Relaxed structures: Fm-3m Ni(111) on P63/mmc AuSn(0001)

3 cells of Ni(111) on 1 of AuSn(0001), with [11-2] along [11-20]; the film is strained by +2.0% and +2.0% in the plane and −2.2% along its normal. The learned potential PET-MAD placed the film on the substrate, for up to three pairs of terminations. DFT then relaxed up to 6 Å on each side of the interface, with the rest of the substrate held and the rest of the film rigid, and the same atoms of each slab alone.

The slab of P63/mmc AuSn(0001) alone (5 Au and 5 Sn atoms), relaxed in r2SCAN+rVV10:
10
Lattice="4.3343 0 0 -2.1671 3.7536 0 0 0 25.6" pbc="T T F"
Sn 2.16 1.251 6.58
Au 4.328 0 7.766
Sn -0.003 2.502 9.214
Au 2.165 3.753 10.644
Sn 2.167 1.251 12.052
Au 0 0 13.449
Sn -0.107 2.486 14.914
Au 2.004 3.711 16.233
Sn 2.875 1.72 17.97
Au 0.773 0.503 18.93

The strained slab of Fm-3m Ni(111) alone (18 Ni atoms), relaxed in r2SCAN+rVV10:
18
Lattice="4.3343 0 0 -2.1671 3.7536 0 0 0 23.04" pbc="T T F"
Ni -0.667 1.212 6.608
Ni 1.501 2.463 6.608
Ni -0.667 3.714 6.608
Ni 0.777 1.21 8.556
Ni -1.39 2.461 8.556
Ni 0.777 3.712 8.556
Ni 2.223 1.212 10.524
Ni 0.056 2.463 10.524
Ni -2.111 3.714 10.524
Ni -0.668 1.21 12.499
Ni 1.5 2.461 12.499
Ni -0.668 3.712 12.499
Ni 0.777 1.21 14.458
Ni -1.39 2.461 14.458
Ni 0.777 3.712 14.458
Ni 2.222 1.21 16.416
Ni 0.055 2.461 16.416
Ni -2.112 3.712 16.416

The interface (5 Au, 18 Ni and 5 Sn atoms), relaxed in r2SCAN+rVV10:
28
Lattice="4.3343 0 0 -2.1671 3.7536 0 0 0 38.4" pbc="T T F"
Au 2.161 3.743 7.064
Sn 2.163 1.244 8.236
Au 0.003 0.003 9.874
Sn 0.002 2.504 11.232
Au 0 0 12.673
Sn 2.167 1.251 14.069
Au 2.162 3.751 15.466
Sn -0.029 2.505 16.84
Au 2.152 3.737 18.308
Sn 2.16 1.229 19.426
Ni 0.705 1.198 21.54
Ni 2.896 2.478 21.546
Ni 0.738 3.699 21.538
Ni 2.173 1.207 23.495
Ni 0.006 2.459 23.498
Ni 2.172 3.711 23.516
Ni 3.62 1.217 25.474
Ni 1.454 2.464 25.474
Ni -0.71 3.717 25.474
Ni 0.737 1.223 27.456
Ni 2.904 2.475 27.456
Ni 0.737 3.726 27.456
Ni 2.182 1.223 29.414
Ni 0.015 2.475 29.414
Ni 2.182 3.726 29.414
Ni 3.627 1.223 31.372
Ni 1.459 2.475 31.372
Ni -0.708 3.726 31.372

The slab of P63/mmc AuSn(0001) alone (5 Au and 5 Sn atoms), relaxed in r2SCAN+rVV10:
10
Lattice="4.3343 0 0 -2.1671 3.7536 0 0 0 25.6" pbc="T T F"
Au 2.161 3.743 6.559
Sn 2.163 1.244 7.731
Au 0.003 0.003 9.369
Sn 0.002 2.504 10.727
Au 0 0 12.168
Sn 2.167 1.251 13.564
Au 2.167 3.753 14.957
Sn -0.032 2.518 16.395
Au 4.294 0.018 17.813
Sn 2.14 1.262 18.996
